Relaxed surfaces of Cu2HgSnTeS3 (Cm)

Miller indices refer to the conventional cell with roughly a = 8.2 Å, b = 8.2 Å, c = 7.0 Å, beta = 125.1°. A slab's termination, or an adsorbate's site, needn't be the most stable one. Unless it was free, the lattice is the bulk crystal's, which may come from another functional.

A (001) slab (6 Cu, 3 Hg, 9 S, 3 Sn and 3 Te atoms), relaxed in r2SCAN with the first 14 atoms held:
24
Lattice="5.7487 0 0 -0.004 5.7487 0 0 0 31.2599" pbc="T T F"
S 2.806 2.941 11.407
Te -0.001 5.746 11.523
Cu 1.521 1.658 12.8
Cu 4.088 4.226 12.8
S 2.877 0.126 13.914
S 5.621 2.871 13.914
Sn 4.311 1.436 15.445
Hg 1.302 4.443 15.435
S 5.62 0.129 17.067
Te 2.813 2.933 17.183
Cu 1.154 1.414 18.46
Cu 4.332 4.594 18.46
S 2.687 0.059 19.574
S 5.688 3.062 19.574
Cu 1.537 1.372 8.186
S 0.102 2.942 8.24
S 2.916 5.511 8.236
Hg 4.231 1.497 9.729
Sn 1.49 4.246 9.783
Hg 4.256 1.493 21.112
Sn 1.387 4.362 21.09
S 2.893 3.179 22.588
Cu 1.463 1.647 22.888
Te 5.566 5.642 23.005

A (001) slab (6 Cu, 3 Hg, 9 S, 3 Sn and 3 Te atoms), relaxed in r2SCAN with the first 8 atoms held:
24
Lattice="5.7487 0 0 -0.004 5.7487 0 0 0 29.6386" pbc="T T F"
S 5.62 0.129 12.8
Te 2.813 2.933 12.916
Cu 1.154 1.414 14.193
Cu 4.332 4.594 14.193
S 2.687 0.059 15.308
S 5.688 3.062 15.308
Hg 4.116 1.631 16.828
Sn 1.373 4.373 16.839
Te 0.562 5.183 7.213
S 2.291 3.456 7.453
Cu 1.484 1.566 8.442
Cu 4.179 4.263 8.442
S 2.951 0.162 9.638
S 5.584 2.798 9.638
Hg 1.322 4.424 11.107
Sn 4.31 1.438 11.201
S 2.693 3.054 18.439
Te 5.618 0.13 18.59
Cu 1.441 1.763 19.89
Cu 3.983 4.306 19.89
S 2.81 0.224 20.934
S 5.522 2.938 20.934
Hg 0.434 5.311 22.261
Sn 4.204 1.544 22.619

A (20-1) slab (6 Cu, 3 Hg, 9 S, 3 Sn and 3 Te atoms), relaxed in r2SCAN with the first 8 atoms held:
24
Lattice="6.9682 0 0 -2.2288 6.6021 0 0 0 24.5747" pbc="T T F"
Hg 4.485 1.782 11.206
S 2.011 0.945 11.282
S 4.487 4.394 11.282
Sn -0.107 5.079 11.394
Cu 1.26 1.863 13.289
S 1.186 4.15 13.269
Cu 3.377 4.813 13.289
Te 5.878 0.782 13.369
Sn 4.732 1.605 6.951
S 2.209 1.219 7.334
S 4.291 4.119 7.334
Hg -0.732 5.528 7.434
S 5.798 0.84 9.201
Te 1.229 4.12 9.191
Cu 0.998 1.542 9.264
Cu 3.598 5.164 9.264
S 2.13 1.03 15.249
S 4.444 4.254 15.249
Sn 4.463 1.798 15.52
Hg 0.077 4.947 15.584
Cu 0.703 1.821 16.778
Cu 3.239 5.354 16.778
S 5.718 0.897 17.391
Te 1.315 4.058 17.815

A (100) slab (8 Cu, 4 Hg, 12 S, 4 Sn and 4 Te atoms), relaxed in r2SCAN with the first 16 atoms held:
32
Lattice="6.9185 0 0 0 8.1271 0 0 0 25.2896" pbc="T T F"
Hg 5.606 0 10.54
Cu 2.334 2.248 10.467
Cu 2.334 5.879 10.467
Sn 5.722 4.064 10.688
Te 1.346 0 11.283
S 1.194 4.064 11.269
S 4.419 2.123 11.496
S 4.419 6.004 11.496
Cu 4.672 1.816 13.793
Cu 4.672 6.311 13.793
Hg 1.026 4.064 13.867
Sn 1.142 0 14.014
S 3.533 0 14.596
Te 3.685 4.064 14.609
S 6.758 1.941 14.823
S 6.758 6.186 14.823
Sn 3.243 0 6.74
Hg 3.078 4.064 7.785
Te 5.846 4.064 7.843
S 5.523 0 7.922
Cu 6.858 1.733 7.878
Cu 6.858 6.394 7.878
S 2.109 1.831 8.201
S 2.109 6.296 8.201
Cu 0.056 2.238 17.162
Cu 0.056 5.889 17.162
Sn 3.529 4.064 17.378
Hg 3.577 0 17.467
S 2.199 2.126 17.999
S 5.902 4.064 17.992
S 2.199 6.001 17.999
Te 6.177 0 18.214

A (110) slab (12 Cu, 6 Hg, 18 S, 6 Sn and 6 Te atoms), relaxed in r2SCAN with the first 22 atoms held:
48
Lattice="6.9185 0 0 -2.2415 10.5032 0 0 0 29.7245" pbc="T T F"
S 4.419 4.398 11.683
S -0.161 9.65 11.683
Hg 5.606 2.15 12.288
Hg 1.026 7.402 12.288
Te 1.346 2.62 12.863
Te 3.685 7.872 12.863
Cu 2.334 0.364 13.655
Cu 4.672 5.616 13.655
S 4.419 1.113 14.373
S -0.161 6.365 14.373
Sn 1.142 4.351 14.976
Sn 3.481 9.602 14.976
S 3.533 4.719 15.426
S -1.047 9.971 15.426
Cu 4.672 2.806 15.955
Cu 0.092 8.057 15.955
S -0.161 3.361 16.831
S 2.178 8.613 16.831
Hg 1.026 1.113 17.436
Hg 3.364 6.365 17.436
Te 3.685 1.583 18.011
Te -0.895 6.835 18.011
Te 5.71 3.63 7.498
Te 1.462 9.196 7.462
Hg -0.891 8.26 8.056
Cu 0.018 2.016 9.035
Cu 2.079 7.236 8.955
S 2.199 2.279 9.116
S 4.311 7.289 9.359
Sn 5.668 5.112 9.696
Sn 3.375 0.305 9.849
S 5.815 0.51 10.251
S 1.102 5.75 10.275
Cu 2.337 3.843 10.766
Cu 4.688 9.118 10.85
Cu -0.041 4.522 18.866
Cu 2.35 9.789 18.859
S 6.712 0.07 19.505
S 2.106 5.33 19.463
Sn 3.61 3.461 20.052
Sn -1.292 8.449 20.19
Cu 0.219 1.986 20.614
S 1.24 8.708 20.605
S 5.879 3.807 20.772
Cu 2.79 6.994 20.76
Hg 3.065 0.347 21.501
S 2.125 2.477 21.826
S 4.47 7.591 22.029
